Relaxed structures from a DFT study of Ag at the coincidence interface of Cu(111) with Ti-terminated TiN(111)

They can include metastable forms and reference structures, such as a clean host or a free molecule. Learned potentials proposed many of the starting structures, and made any amorphous part.

A periodic cell (Cu84N27Ti36), relaxed in r2SCAN with the first 30 atoms held:
147
Lattice="7.5849 4.3791 0 -7.5849 4.3791 0 0 0 24.2582" pbc="T T T"
N 0.834 1.48 19.421
N -1.695 2.94 19.379
N 3.362 2.94 19.379
N -4.223 4.399 19.422
N 0.834 4.399 19.422
N 5.89 4.399 19.422
N -1.695 5.859 19.421
N 3.362 5.859 19.421
N 0.834 7.319 19.379
Ti -2.522 1.507 20.564
Ti 2.535 1.507 20.564
Ti -0.041 2.94 20.564
Ti 5.016 2.94 20.564
Ti -2.522 4.372 20.564
Ti 2.535 4.372 20.564
Ti 0.006 5.886 20.564
Ti 2.488 7.319 20.564
Ti 0.006 8.751 20.564
Cu -0.501 0.865 22.843
Cu -4.088 2.943 22.843
Cu -1.695 2.94 22.771
Cu 0.969 2.943 22.843
Cu 3.362 2.94 22.771
Cu -5.552 5.01 22.843
Cu -0.495 5.01 22.843
Cu 4.561 5.01 22.843
Cu -3.029 5.244 22.843
Cu 2.027 5.244 22.843
Cu -1.56 7.322 22.843
Cu 0.834 7.319 22.771
Cu -2.934 2.187 0.653
Cu -0.419 2.238 0.654
Cu 2.123 2.187 0.653
Cu -6.778 4.39 0.654
Cu -4.22 4.399 0.658
Cu -1.721 4.39 0.654
Cu 0.837 4.399 0.658
Cu 3.335 4.39 0.654
Cu 5.894 4.399 0.658
Cu -2.947 6.618 0.654
Cu -0.405 6.566 0.653
Cu 2.11 6.618 0.654
Cu -1.684 1.478 2.719
Cu 0.839 1.477 2.713
Cu -5.484 3.672 2.719
Cu -2.957 3.662 2.719
Cu -0.427 3.672 2.719
Cu 2.1 3.662 2.719
Cu 4.629 3.672 2.719
Cu -4.212 5.857 2.719
Cu -1.689 5.856 2.713
Cu 0.844 5.857 2.719
Cu 3.367 5.856 2.713
Cu -0.429 8.041 2.719
Cu -0.421 0.747 4.78
Cu -4.215 2.937 4.781
Cu -1.686 2.938 4.78
Cu 0.841 2.937 4.781
Cu 3.371 2.938 4.78
Cu -5.477 5.128 4.78
Cu -2.95 5.126 4.78
Cu -0.421 5.128 4.779
Cu 2.107 5.126 4.78
Cu 4.636 5.128 4.779
Cu -1.687 7.316 4.781
Cu 0.842 7.317 4.78
Cu -2.948 2.212 6.841
Cu -0.421 2.203 6.841
Cu 2.108 2.212 6.841
Cu -6.733 4.398 6.841
Cu -4.21 4.397 6.849
Cu -1.676 4.398 6.841
Cu 0.847 4.397 6.849
Cu 3.38 4.397 6.841
Cu 5.903 4.396 6.849
Cu -2.949 6.582 6.841
Cu -0.42 6.591 6.841
Cu 2.108 6.582 6.841
Cu -1.709 1.486 8.907
Cu 0.849 1.477 8.9
Cu -5.466 3.636 8.907
Cu -0.409 3.636 8.907
Cu 4.647 3.636 8.907
Cu -2.923 3.687 8.907
Cu 2.134 3.687 8.908
Cu -4.237 5.865 8.907
Cu -1.679 5.856 8.9
Cu 0.82 5.865 8.907
Cu 3.377 5.856 8.9
Cu -0.395 8.066 8.908
Cu -0.471 0.861 10.972
Cu -4.08 2.933 10.976
Cu 0.977 2.933 10.977
Cu -5.533 5.017 10.971
Cu -0.476 5.016 10.971
Cu 4.58 5.016 10.971
Cu -2.999 5.24 10.972
Cu 2.058 5.24 10.972
Cu -1.552 7.312 10.976
Cu -1.679 2.937 11.064
Cu 3.377 2.937 11.064
Cu 0.849 7.316 11.064
Ti -2.52 1.507 13.261
Ti 2.537 1.507 13.262
Ti -0.039 2.935 13.262
Ti 5.018 2.935 13.262
Ti -2.518 4.367 13.262
Ti 2.539 4.367 13.262
Ti 0.009 5.886 13.261
Ti 2.49 7.314 13.262
Ti 0.011 8.746 13.262
N -0.845 1.468 14.42
N -3.389 2.937 14.421
N 1.667 2.937 14.421
N -5.901 4.406 14.419
N -0.845 4.406 14.419
N 4.212 4.406 14.419
N -3.373 5.847 14.42
N 1.683 5.847 14.42
N -0.861 7.316 14.421
Ti 0.835 1.478 15.64
Ti -1.693 2.938 15.646
Ti 3.364 2.938 15.646
Ti -4.221 4.398 15.639
Ti 0.835 4.398 15.639
Ti 5.892 4.398 15.639
Ti -1.693 5.857 15.64
Ti 3.364 5.857 15.64
Ti 0.836 7.317 15.646
N -0.009 0.019 16.913
N -2.536 1.479 16.913
N 2.52 1.479 16.913
N -5.065 2.938 16.913
N -0.008 2.938 16.913
N 5.048 2.938 16.913
N -2.537 4.398 16.913
N 2.52 4.398 16.913
N -0.008 5.858 16.913
Ti -0.85 1.475 18.185
Ti -3.385 2.939 18.185
Ti 1.671 2.939 18.185
Ti -5.906 4.403 18.185
Ti -0.849 4.403 18.185
Ti 4.207 4.403 18.185
Ti -3.378 5.854 18.185
Ti 1.678 5.854 18.185
Ti -0.857 7.318 18.185

A slab (AgCu84N27Ti36, net moment 4.9 μB), relaxed in r2SCAN with the first 30 atoms held:
148
Lattice="7.5849 4.3791 0 -7.5849 4.3791 0 0 0 34.93" pbc="T T F"
N -1.696 2.94 12.618
N 3.361 2.94 12.618
N 0.833 7.319 12.618
N 0.833 1.48 12.66
N -4.224 4.399 12.66
N 0.833 4.399 12.66
N 5.889 4.399 12.66
N -1.696 5.859 12.66
N 3.361 5.859 12.66
Ti -2.523 1.507 13.802
Ti 2.534 1.507 13.802
Ti -0.041 2.94 13.802
Ti 5.015 2.94 13.802
Ti -2.523 4.372 13.802
Ti 2.534 4.372 13.802
Ti 0.006 5.886 13.802
Ti 2.487 7.319 13.802
Ti 0.006 8.751 13.802
Cu -1.696 2.94 16.009
Cu 3.361 2.94 16.009
Cu 0.833 7.319 16.009
Cu -0.502 0.866 16.082
Cu -4.089 2.943 16.082
Cu 0.968 2.943 16.082
Cu -5.553 5.011 16.082
Cu -0.496 5.011 16.082
Cu 4.561 5.011 16.082
Cu -3.03 5.244 16.082
Cu 2.026 5.245 16.082
Cu -1.56 7.322 16.082
Ag -1.695 2.939 4.347
Ti -0.012 0.023 6.489
Ti -2.543 1.47 6.519
Ti 2.517 1.476 6.498
Ti -5.062 2.938 6.489
Ti 0 2.938 6.519
Ti 5.05 2.938 6.498
Ti -2.543 4.407 6.52
Ti 2.517 4.4 6.498
Ti -0.012 5.854 6.489
N -5.911 4.394 7.649
N 1.674 5.861 7.649
N -0.848 7.318 7.649
N -0.852 1.477 7.653
N -3.382 2.938 7.653
N 1.687 2.938 7.66
N -0.851 4.4 7.653
N 4.199 4.388 7.66
N -3.386 5.868 7.66
Ti 0.831 1.477 8.877
Ti -1.695 2.939 8.887
Ti 3.361 2.939 8.88
Ti -4.224 4.396 8.877
Ti 0.831 4.4 8.877
Ti 5.893 4.399 8.877
Ti -1.692 5.858 8.877
Ti 3.361 5.861 8.877
Ti 0.833 7.317 8.874
N -0.009 0.018 10.148
N 2.519 1.48 10.15
N -5.068 2.939 10.148
N 5.046 2.939 10.15
N 2.519 4.398 10.15
N -0.009 5.86 10.148
N -2.538 1.479 10.15
N -0.01 2.939 10.15
N -2.538 4.399 10.15
Ti -0.851 1.476 11.425
Ti -3.386 2.94 11.424
Ti 1.67 2.94 11.424
Ti -5.907 4.403 11.422
Ti -0.85 4.404 11.425
Ti 4.206 4.404 11.424
Ti -3.379 5.855 11.424
Ti 1.678 5.855 11.422
Ti -0.857 7.319 11.422
Cu -2.936 2.19 18.154
Cu -0.421 2.241 18.154
Cu 2.12 2.19 18.154
Cu -6.779 4.393 18.155
Cu -4.222 4.401 18.158
Cu -1.723 4.393 18.154
Cu 0.835 4.401 18.158
Cu 3.334 4.393 18.154
Cu 5.891 4.401 18.158
Cu -2.949 6.62 18.154
Cu -0.408 6.569 18.154
Cu 2.107 6.62 18.154
Cu -1.688 1.482 20.222
Cu 0.836 1.48 20.215
Cu -5.488 3.676 20.222
Cu -2.961 3.667 20.222
Cu -0.431 3.676 20.222
Cu 2.095 3.667 20.223
Cu 4.625 3.676 20.222
Cu -4.216 5.861 20.222
Cu -1.693 5.86 20.215
Cu 0.84 5.861 20.222
Cu 3.364 5.859 20.215
Cu -0.433 8.046 20.223
Cu -0.429 0.752 22.286
Cu -4.223 2.94 22.286
Cu -1.694 2.941 22.285
Cu 0.834 2.94 22.286
Cu 3.363 2.941 22.285
Cu -5.486 5.132 22.285
Cu -2.957 5.131 22.286
Cu -0.43 5.132 22.285
Cu 2.1 5.131 22.286
Cu 4.627 5.132 22.285
Cu -1.695 7.319 22.286
Cu 0.834 7.321 22.285
Cu -2.956 2.213 24.351
Cu -0.427 2.213 24.352
Cu 2.101 2.213 24.351
Cu -6.748 4.402 24.351
Cu -4.22 4.403 24.351
Cu -1.691 4.402 24.351
Cu 0.837 4.403 24.351
Cu 3.365 4.402 24.351
Cu 5.893 4.403 24.351
Cu -2.955 6.592 24.352
Cu -0.427 6.592 24.351
Cu 2.101 6.592 24.352
Cu -1.688 1.485 26.411
Cu 0.84 1.485 26.41
Cu -5.481 3.674 26.411
Cu -2.953 3.675 26.41
Cu -0.424 3.674 26.411
Cu 2.104 3.675 26.41
Cu 4.632 3.674 26.411
Cu -4.217 5.864 26.411
Cu -1.688 5.864 26.41
Cu 0.84 5.865 26.411
Cu 3.369 5.864 26.41
Cu -0.425 8.054 26.41
Cu -0.425 0.755 28.452
Cu -4.217 2.944 28.452
Cu -1.689 2.945 28.453
Cu 0.839 2.944 28.452
Cu 3.368 2.945 28.453
Cu -5.481 5.134 28.452
Cu -2.953 5.134 28.452
Cu -0.425 5.134 28.452
Cu 2.104 5.134 28.452
Cu 4.632 5.134 28.452
Cu -1.689 7.323 28.452
Cu 0.839 7.324 28.453

A slab (AgCu84N27Ti36, net moment 4.9 μB), relaxed in r2SCAN with the first 30 atoms held:
148
Lattice="7.5849 4.3791 0 -7.5849 4.3791 0 0 0 34.93" pbc="T T F"
N -1.696 2.94 12.618
N 3.361 2.94 12.618
N 0.833 7.319 12.618
N 0.833 1.48 12.66
N -4.224 4.399 12.66
N 0.833 4.399 12.66
N 5.889 4.399 12.66
N -1.696 5.859 12.66
N 3.361 5.859 12.66
Ti -2.523 1.507 13.802
Ti 2.534 1.507 13.802
Ti -0.041 2.94 13.802
Ti 5.015 2.94 13.802
Ti -2.523 4.372 13.802
Ti 2.534 4.372 13.802
Ti 0.006 5.886 13.802
Ti 2.487 7.319 13.802
Ti 0.006 8.751 13.802
Cu -1.696 2.94 16.009
Cu 3.361 2.94 16.009
Cu 0.833 7.319 16.009
Cu -0.502 0.866 16.082
Cu -4.089 2.943 16.082
Cu 0.968 2.943 16.082
Cu -5.553 5.011 16.082
Cu -0.496 5.011 16.082
Cu 4.561 5.011 16.082
Cu -3.03 5.244 16.082
Cu 2.026 5.245 16.082
Cu -1.56 7.322 16.082
Ag -0.852 1.478 4.346
Ti -0.008 0.016 6.516
Ti -2.541 1.479 6.516
Ti 2.515 1.479 6.487
Ti -5.067 2.937 6.501
Ti -0.009 2.941 6.516
Ti 5.048 2.942 6.487
Ti -2.536 4.395 6.486
Ti 2.518 4.399 6.501
Ti -0.009 5.859 6.501
N -3.381 5.858 7.644
N -0.853 1.479 7.667
N -3.383 2.943 7.654
N 1.681 2.939 7.654
N -5.904 4.398 7.654
N -0.855 4.403 7.654
N 4.201 4.394 7.654
N 1.676 5.858 7.655
N -0.855 7.313 7.654
Ti 0.836 1.479 8.883
Ti -1.697 2.941 8.887
Ti 3.361 2.938 8.874
Ti -4.223 4.399 8.87
Ti 0.834 4.4 8.877
Ti 5.888 4.396 8.883
Ti -1.696 5.858 8.87
Ti 3.359 5.858 8.878
Ti 0.834 7.316 8.881
N 2.521 1.48 10.148
N -5.067 2.94 10.148
N 5.045 2.937 10.149
N -2.539 4.4 10.149
N 2.519 4.398 10.148
N -0.011 5.859 10.148
N -0.01 0.019 10.151
N -2.538 1.48 10.151
N -0.011 2.939 10.151
Ti -0.851 1.476 11.427
Ti -3.386 2.939 11.423
Ti 1.67 2.94 11.423
Ti -5.907 4.404 11.423
Ti -0.85 4.404 11.423
Ti 4.206 4.404 11.423
Ti -3.379 5.855 11.422
Ti 1.678 5.855 11.425
Ti -0.858 7.319 11.423
Cu -2.936 2.19 18.154
Cu -0.421 2.241 18.154
Cu 2.12 2.19 18.154
Cu -6.779 4.393 18.154
Cu -4.222 4.401 18.158
Cu -1.723 4.393 18.155
Cu 0.835 4.401 18.158
Cu 3.334 4.393 18.154
Cu 5.891 4.401 18.158
Cu -2.949 6.62 18.154
Cu -0.408 6.569 18.154
Cu 2.107 6.62 18.154
Cu -1.688 1.482 20.222
Cu 0.836 1.48 20.215
Cu -5.488 3.675 20.222
Cu -2.961 3.667 20.223
Cu -0.431 3.675 20.222
Cu 2.095 3.667 20.223
Cu 4.625 3.675 20.222
Cu -4.216 5.861 20.222
Cu -1.693 5.859 20.215
Cu 0.84 5.861 20.222
Cu 3.364 5.859 20.215
Cu -0.433 8.046 20.223
Cu -0.429 0.751 22.286
Cu -4.223 2.94 22.286
Cu -1.694 2.941 22.285
Cu 0.834 2.94 22.286
Cu 3.363 2.941 22.285
Cu -5.487 5.132 22.285
Cu -2.957 5.13 22.286
Cu -0.43 5.132 22.285
Cu 2.1 5.131 22.286
Cu 4.627 5.131 22.285
Cu -1.695 7.319 22.286
Cu 0.834 7.32 22.285
Cu -2.956 2.213 24.351
Cu -0.427 2.212 24.352
Cu 2.101 2.213 24.351
Cu -6.748 4.402 24.351
Cu -4.22 4.402 24.351
Cu -1.692 4.402 24.351
Cu 0.837 4.402 24.351
Cu 3.365 4.402 24.351
Cu 5.893 4.402 24.351
Cu -2.956 6.592 24.352
Cu -0.427 6.592 24.351
Cu 2.101 6.592 24.352
Cu -1.688 1.485 26.411
Cu 0.84 1.484 26.41
Cu -5.481 3.674 26.411
Cu -2.953 3.675 26.411
Cu -0.424 3.674 26.411
Cu 2.104 3.675 26.411
Cu 4.632 3.674 26.411
Cu -4.217 5.864 26.411
Cu -1.688 5.863 26.41
Cu 0.84 5.864 26.411
Cu 3.369 5.863 26.41
Cu -0.425 8.054 26.411
Cu -0.425 0.755 28.452
Cu -4.217 2.944 28.452
Cu -1.689 2.944 28.453
Cu 0.839 2.944 28.452
Cu 3.368 2.944 28.453
Cu -5.481 5.134 28.452
Cu -2.953 5.134 28.452
Cu -0.425 5.134 28.452
Cu 2.104 5.134 28.452
Cu 4.632 5.134 28.452
Cu -1.689 7.323 28.452
Cu 0.839 7.324 28.453

A slab (AgCu83N27Ti36, net moment 5.6 μB), relaxed in r2SCAN with the first 30 atoms held:
147
Lattice="7.5849 4.3791 0 -7.5849 4.3791 0 0 0 34.93" pbc="T T F"
N -1.696 2.94 12.618
N 3.361 2.94 12.618
N 0.833 7.319 12.618
N 0.833 1.48 12.66
N -4.224 4.399 12.66
N 0.833 4.399 12.66
N 5.889 4.399 12.66
N -1.696 5.859 12.66
N 3.361 5.859 12.66
Ti -2.523 1.507 13.802
Ti 2.534 1.507 13.802
Ti -0.041 2.94 13.802
Ti 5.015 2.94 13.802
Ti -2.523 4.372 13.802
Ti 2.534 4.372 13.802
Ti 0.006 5.886 13.802
Ti 2.487 7.319 13.802
Ti 0.006 8.751 13.802
Cu -1.696 2.94 16.009
Cu 3.361 2.94 16.009
Cu 0.833 7.319 16.009
Cu -0.502 0.866 16.082
Cu -4.089 2.943 16.082
Cu 0.968 2.943 16.082
Cu -5.553 5.011 16.082
Cu -0.496 5.011 16.082
Cu 4.561 5.011 16.082
Cu -3.03 5.244 16.082
Cu 2.026 5.245 16.082
Cu -1.56 7.322 16.082
Ti -0.01 0.02 6.502
Ti -2.538 1.48 6.502
Ti 2.518 1.48 6.502
Ti -5.067 2.939 6.502
Ti -0.01 2.939 6.502
Ti 5.046 2.939 6.502
Ti -2.538 4.399 6.502
Ti 2.518 4.399 6.502
Ti -0.01 5.859 6.502
N -0.853 1.48 7.655
N -3.381 2.939 7.655
N 1.676 2.939 7.655
N -5.909 4.399 7.655
N -0.853 4.399 7.655
N 4.204 4.399 7.655
N -3.381 5.859 7.656
N 1.676 5.859 7.655
N -0.853 7.319 7.655
Ti 0.833 1.48 8.877
Ti -1.695 2.939 8.881
Ti 3.361 2.939 8.881
Ti -4.224 4.399 8.877
Ti 0.833 4.399 8.877
Ti 5.889 4.399 8.877
Ti -1.696 5.859 8.877
Ti 3.361 5.859 8.877
Ti 0.833 7.318 8.881
N -0.01 0.02 10.15
N -2.538 1.48 10.149
N 2.519 1.48 10.149
N -5.067 2.94 10.149
N -0.011 2.94 10.15
N 5.046 2.94 10.15
N -2.538 4.399 10.15
N 2.519 4.399 10.15
N -0.01 5.86 10.15
Ti -0.851 1.476 11.425
Ti -3.386 2.94 11.424
Ti 1.67 2.94 11.424
Ti -5.907 4.404 11.424
Ti -0.85 4.404 11.424
Ti 4.206 4.404 11.424
Ti -3.379 5.855 11.424
Ti 1.678 5.855 11.424
Ti -0.858 7.319 11.424
Cu -2.936 2.189 18.154
Cu -0.421 2.24 18.155
Cu 2.12 2.19 18.155
Cu -6.779 4.393 18.155
Cu -4.221 4.401 18.158
Cu -1.722 4.392 18.155
Cu 0.835 4.401 18.159
Cu 3.334 4.393 18.154
Cu 5.891 4.401 18.158
Cu -2.949 6.62 18.154
Cu -0.408 6.569 18.154
Cu 2.107 6.62 18.154
Cu -1.688 1.482 20.222
Cu 0.836 1.481 20.216
Cu -5.488 3.676 20.222
Cu -2.961 3.666 20.222
Cu -0.43 3.675 20.224
Cu 2.095 3.666 20.224
Cu 4.625 3.675 20.222
Cu -4.215 5.861 20.222
Cu -1.692 5.859 20.214
Cu 0.841 5.862 20.222
Cu 3.363 5.859 20.215
Cu -0.433 8.047 20.222
Cu -0.429 0.754 22.287
Cu -4.223 2.94 22.283
Cu -1.692 2.94 22.286
Cu 0.834 2.94 22.292
Cu 3.361 2.94 22.286
Cu -5.486 5.134 22.286
Cu -2.954 5.129 22.285
Cu -0.428 5.131 22.286
Cu 2.098 5.13 22.287
Cu 4.625 5.13 22.284
Cu -1.694 7.319 22.283
Cu 0.835 7.323 22.284
Cu -2.955 2.212 24.346
Cu -4.219 4.404 24.346
Cu 5.893 4.404 24.346
Cu -2.955 6.591 24.346
Cu -0.426 6.592 24.346
Cu 2.101 6.592 24.346
Cu -0.425 2.214 24.362
Cu 2.1 2.214 24.362
Cu -6.747 4.407 24.351
Cu -1.687 4.4 24.351
Cu 0.837 4.401 24.361
Cu 3.362 4.4 24.352
Cu -1.686 1.486 26.41
Cu 0.841 1.484 26.431
Cu -5.481 3.671 26.4
Cu -2.954 3.677 26.4
Cu -0.424 3.675 26.431
Cu 2.105 3.675 26.431
Cu 4.635 3.676 26.4
Cu -4.218 5.866 26.41
Cu -1.69 5.865 26.399
Cu 0.84 5.862 26.41
Cu 3.372 5.864 26.4
Cu -0.423 8.051 26.4
Cu -4.217 2.944 28.447
Cu -2.95 5.133 28.448
Cu 4.63 5.132 28.449
Cu -1.688 7.323 28.447
Cu 0.84 7.327 28.449
Cu -0.455 0.706 28.455
Cu -1.746 2.943 28.456
Cu 3.426 2.942 28.456
Cu -5.45 5.085 28.455
Cu -0.451 5.185 28.455
Cu 2.131 5.185 28.455
Ag 0.84 2.944 28.762

A slab (AgCu83N27Ti36, net moment 5.6 μB), relaxed in r2SCAN with the first 30 atoms held:
147
Lattice="7.5849 4.3791 0 -7.5849 4.3791 0 0 0 34.93" pbc="T T F"
N -1.696 2.94 12.618
N 3.361 2.94 12.618
N 0.833 7.319 12.618
N 0.833 1.48 12.66
N -4.224 4.399 12.66
N 0.833 4.399 12.66
N 5.889 4.399 12.66
N -1.696 5.859 12.66
N 3.361 5.859 12.66
Ti -2.523 1.507 13.802
Ti 2.534 1.507 13.802
Ti -0.041 2.94 13.802
Ti 5.015 2.94 13.802
Ti -2.523 4.372 13.802
Ti 2.534 4.372 13.802
Ti 0.006 5.886 13.802
Ti 2.487 7.319 13.802
Ti 0.006 8.751 13.802
Cu -1.696 2.94 16.009
Cu 3.361 2.94 16.009
Cu 0.833 7.319 16.009
Cu -0.502 0.866 16.082
Cu -4.089 2.943 16.082
Cu 0.968 2.943 16.082
Cu -5.553 5.011 16.082
Cu -0.496 5.011 16.082
Cu 4.561 5.011 16.082
Cu -3.03 5.244 16.082
Cu 2.026 5.245 16.082
Cu -1.56 7.322 16.082
Ti -0.01 0.019 6.502
Ti -2.538 1.479 6.502
Ti 2.519 1.479 6.502
Ti -5.067 2.939 6.502
Ti -0.01 2.939 6.502
Ti 5.047 2.939 6.502
Ti -2.538 4.398 6.502
Ti 2.519 4.398 6.502
Ti -0.009 5.858 6.502
N -0.852 1.479 7.656
N -3.381 2.939 7.656
N 1.676 2.939 7.656
N -5.909 4.398 7.656
N -0.853 4.398 7.656
N 4.204 4.398 7.656
N -3.381 5.858 7.656
N 1.676 5.858 7.656
N -0.852 7.318 7.656
Ti 0.833 1.479 8.877
Ti -1.695 2.939 8.881
Ti 3.361 2.939 8.881
Ti -4.223 4.399 8.877
Ti 0.833 4.399 8.877
Ti 5.89 4.399 8.877
Ti -1.695 5.858 8.877
Ti 3.361 5.858 8.877
Ti 0.833 7.318 8.881
N -0.01 0.019 10.15
N -2.538 1.48 10.149
N 2.519 1.48 10.149
N -5.067 2.939 10.15
N -0.011 2.939 10.15
N 5.046 2.939 10.15
N -2.538 4.398 10.15
N 2.519 4.398 10.15
N -0.009 5.859 10.149
Ti -0.851 1.476 11.425
Ti -3.386 2.94 11.424
Ti 1.671 2.939 11.424
Ti -5.907 4.404 11.424
Ti -0.85 4.404 11.424
Ti 4.206 4.404 11.424
Ti -3.379 5.855 11.424
Ti 1.678 5.855 11.424
Ti -0.858 7.319 11.424
Cu -2.934 2.19 18.154
Cu -0.42 2.241 18.153
Cu 2.121 2.191 18.154
Cu -6.778 4.392 18.156
Cu -4.222 4.402 18.16
Cu -1.722 4.393 18.153
Cu 0.836 4.402 18.157
Cu 3.336 4.394 18.156
Cu 5.892 4.401 18.16
Cu -2.949 6.621 18.156
Cu -0.407 6.569 18.154
Cu 2.11 6.621 18.156
Cu -1.685 1.482 20.221
Cu 0.837 1.48 20.214
Cu -5.486 3.676 20.229
Cu -2.96 3.669 20.222
Cu -0.429 3.677 20.218
Cu 2.098 3.669 20.222
Cu 4.627 3.676 20.229
Cu -4.218 5.864 20.224
Cu -1.692 5.86 20.214
Cu 0.844 5.863 20.221
Cu 3.37 5.862 20.217
Cu -0.431 8.043 20.225
Cu -0.426 0.743 22.281
Cu -4.216 2.945 22.294
Cu -1.692 2.943 22.28
Cu 0.838 2.941 22.28
Cu 3.362 2.946 22.294
Cu -5.488 5.135 22.293
Cu -2.963 5.137 22.281
Cu -0.427 5.134 22.279
Cu 2.112 5.138 22.28
Cu 4.634 5.135 22.293
Cu -1.692 7.316 22.294
Cu 0.838 7.317 22.294
Cu -0.423 2.184 24.321
Cu -1.714 4.42 24.321
Cu 0.868 4.421 24.32
Cu -2.945 2.219 24.368
Cu 2.099 2.219 24.368
Cu -6.744 4.395 24.36
Cu -4.224 4.41 24.359
Cu 3.378 4.41 24.36
Cu 5.898 4.395 24.359
Cu -2.96 6.599 24.36
Cu -0.423 6.587 24.368
Cu 2.114 6.599 24.36
Cu -1.712 1.443 26.438
Cu 0.875 1.443 26.438
Cu -5.475 3.677 26.432
Cu -3.001 3.675 26.438
Cu 2.163 3.675 26.438
Cu 4.638 3.677 26.433
Cu -4.209 5.866 26.432
Cu -1.707 5.915 26.438
Cu 0.87 5.916 26.439
Cu 3.371 5.865 26.431
Cu -0.419 8.06 26.431
Ag -0.418 3.678 26.459
Cu -0.419 0.769 28.482
Cu -4.223 2.939 28.489
Cu 3.385 2.94 28.49
Cu -5.463 5.131 28.489
Cu -2.938 5.132 28.482
Cu 2.1 5.132 28.483
Cu 4.625 5.131 28.49
Cu -1.682 7.341 28.489
Cu 0.844 7.341 28.49
Cu -1.721 2.926 28.57
Cu 0.883 2.925 28.57
Cu -0.419 5.181 28.57

A slab (Cu84N27Ti36, net moment 5.6 μB), relaxed in r2SCAN with the first 30 atoms held:
147
Lattice="7.5849 4.3791 0 -7.5849 4.3791 0 0 0 34.93" pbc="T T F"
N -1.696 2.94 12.618
N 3.361 2.94 12.618
N 0.833 7.319 12.618
N 0.833 1.48 12.66
N -4.224 4.399 12.66
N 0.833 4.399 12.66
N 5.889 4.399 12.66
N -1.696 5.859 12.66
N 3.361 5.859 12.66
Ti -2.523 1.507 13.802
Ti 2.534 1.507 13.802
Ti -0.041 2.94 13.802
Ti 5.015 2.94 13.802
Ti -2.523 4.372 13.802
Ti 2.534 4.372 13.802
Ti 0.006 5.886 13.802
Ti 2.487 7.319 13.802
Ti 0.006 8.751 13.802
Cu -1.696 2.94 16.009
Cu 3.361 2.94 16.009
Cu 0.833 7.319 16.009
Cu -0.502 0.866 16.082
Cu -4.089 2.943 16.082
Cu 0.968 2.943 16.082
Cu -5.553 5.011 16.082
Cu -0.496 5.011 16.082
Cu 4.561 5.011 16.082
Cu -3.03 5.244 16.082
Cu 2.026 5.245 16.082
Cu -1.56 7.322 16.082
Ti -0.01 0.02 6.502
Ti -2.538 1.48 6.502
Ti 2.518 1.48 6.501
Ti -5.067 2.939 6.502
Ti -0.01 2.939 6.502
Ti 5.046 2.939 6.501
Ti -2.538 4.398 6.501
Ti 2.519 4.398 6.502
Ti -0.01 5.859 6.502
N -0.853 1.479 7.655
N -3.381 2.939 7.655
N 1.676 2.939 7.655
N -5.91 4.399 7.655
N -0.853 4.398 7.655
N 4.204 4.399 7.655
N -3.381 5.859 7.655
N 1.676 5.859 7.655
N -0.853 7.318 7.655
Ti 0.833 1.479 8.877
Ti -1.695 2.939 8.881
Ti 3.361 2.939 8.88
Ti -4.224 4.399 8.876
Ti 0.833 4.399 8.877
Ti 5.889 4.399 8.877
Ti -1.695 5.858 8.876
Ti 3.361 5.858 8.877
Ti 0.833 7.318 8.881
N -0.01 0.019 10.15
N -2.538 1.48 10.149
N 2.519 1.48 10.149
N -5.067 2.939 10.149
N -0.011 2.939 10.149
N 5.046 2.939 10.149
N -2.538 4.399 10.149
N 2.519 4.399 10.149
N -0.01 5.859 10.149
Ti -0.851 1.476 11.425
Ti -3.386 2.94 11.424
Ti 1.671 2.94 11.424
Ti -5.907 4.404 11.424
Ti -0.851 4.404 11.424
Ti 4.206 4.404 11.424
Ti -3.379 5.855 11.424
Ti 1.678 5.855 11.424
Ti -0.858 7.319 11.424
Cu -2.936 2.189 18.154
Cu -0.421 2.24 18.154
Cu 2.12 2.189 18.154
Cu -6.779 4.393 18.155
Cu -4.222 4.401 18.158
Cu -1.723 4.393 18.155
Cu 0.835 4.401 18.158
Cu 3.334 4.393 18.154
Cu 5.891 4.401 18.158
Cu -2.949 6.62 18.154
Cu -0.408 6.569 18.154
Cu 2.107 6.62 18.154
Cu -1.688 1.482 20.222
Cu 0.836 1.48 20.215
Cu -5.488 3.675 20.222
Cu -2.962 3.666 20.223
Cu -0.431 3.675 20.222
Cu 2.095 3.667 20.223
Cu 4.625 3.675 20.222
Cu -4.216 5.861 20.222
Cu -1.693 5.859 20.215
Cu 0.84 5.861 20.222
Cu 3.364 5.859 20.215
Cu -0.433 8.046 20.223
Cu -0.429 0.751 22.286
Cu -4.223 2.94 22.286
Cu -1.694 2.941 22.285
Cu 0.834 2.94 22.286
Cu 3.362 2.941 22.285
Cu -5.487 5.131 22.285
Cu -2.957 5.13 22.286
Cu -0.43 5.131 22.285
Cu 2.099 5.13 22.286
Cu 4.627 5.131 22.285
Cu -1.695 7.319 22.286
Cu 0.834 7.32 22.285
Cu -2.956 2.213 24.351
Cu -0.427 2.212 24.352
Cu 2.101 2.213 24.351
Cu -6.748 4.402 24.351
Cu -4.22 4.402 24.351
Cu -1.692 4.402 24.351
Cu 0.836 4.402 24.351
Cu 3.365 4.402 24.351
Cu 5.893 4.402 24.351
Cu -2.956 6.591 24.352
Cu -0.428 6.592 24.351
Cu 2.101 6.591 24.352
Cu -1.689 1.485 26.411
Cu 0.84 1.484 26.41
Cu -5.481 3.674 26.411
Cu -2.953 3.674 26.41
Cu -0.424 3.674 26.411
Cu 2.104 3.674 26.411
Cu 4.632 3.674 26.411
Cu -4.217 5.864 26.411
Cu -1.688 5.863 26.41
Cu 0.84 5.864 26.411
Cu 3.368 5.863 26.41
Cu -0.425 8.053 26.411
Cu -0.425 0.754 28.452
Cu -4.218 2.944 28.452
Cu -1.689 2.944 28.453
Cu 0.839 2.944 28.452
Cu 3.367 2.944 28.453
Cu -5.481 5.133 28.452
Cu -2.953 5.134 28.452
Cu -0.425 5.133 28.452
Cu 2.103 5.133 28.452
Cu 4.632 5.133 28.452
Cu -1.689 7.323 28.452
Cu 0.839 7.323 28.453
